Crystal record: Sc3RuCoAl2Ga2 (Pm)

Sc3RuCoAl2Ga2 was modelled from Sc3RuCoGa4 (P-6; itself a constructed crystal) by replacing 50% of the Ga by Al in an ordered pattern.

Structure relaxed by r2SCAN in the program VASP. Also run on that structure: LDA (GPAW). Relaxed separately: the machine-learned potential MACE-MPA-0 and optPBE-vdW (VASP).

Computing times, on virtual CPUs of a shared AMD EPYC server
Method | k-points | One run
r2SCAN (VASP) | 5×5×9 | not given
r2SCAN (GPAW) | 5×5×9 | 5.8 min on 8 CPUs
LDA (GPAW) | 5×5×9 | 8.5 min on 2 CPUs
optPBE-vdW (VASP) | 5×5×9 | not given
r2SCAN+rVV10 (VASP) | 5×5×9 | not given
MACE-MPA-0 | n/a | under 1 s on 1 CPU
One run is the wall time to compute the 9-atom cell from scratch, at fixed geometry with those k-points, plus any analysis of its bands, orbitals and charges, which differs between methods.

The properties listed below are for a state with no moment on Co. optPBE-vdW is a nonlocal van der Waals functional whose exchange was fitted to molecular dimers. The density of states is a broadened average over interpolated bands, and can be 20% or more from the value at the Fermi level itself.

The crystal is monoclinic (Pm). Its primitive cell in fractional coordinates:
a, b, c = 7.329, 7.251, 3.236 Å; α, β, γ = 90°, 90°, 120.14°
Sc 0.948 0.6965 0
Sc 0.3069 0.2629 0
Sc 0.7402 0.0416 0
Co 0.0049 0.0052 0.5
Ga 0.6658 0.3291 0.5
Ga 0.6103 0.6656 0.5
Al 0.3284 0.9343 0.5
Al 0.0594 0.3992 0.5
Ru 0.3362 0.6658 0

At 0 K, MACE-MPA-0 finds no imaginary vibration in a supercell of 36 atoms. Its r2SCAN energy of mixing from Sc3RuCoGa4 and Sc3RuCoAl4 in the P-6 structure is −28 meV/atom.

Property | r2SCAN | MACE-MPA-0 | LDA | optPBE-vdW
Formation energy (eV/atom) | −0.622 | −0.624 | n/a | −0.616
Volume per atom (Å³) | 16.53 | 16.58 | n/a | 16.86
Bulk modulus (GPa) | n/a | 106 | n/a | n/a
Density of states within 0.4 eV of E_F (states/eV per atom) | 0.52 | n/a | 0.58 | 0.58

It has no band gap in r2SCAN.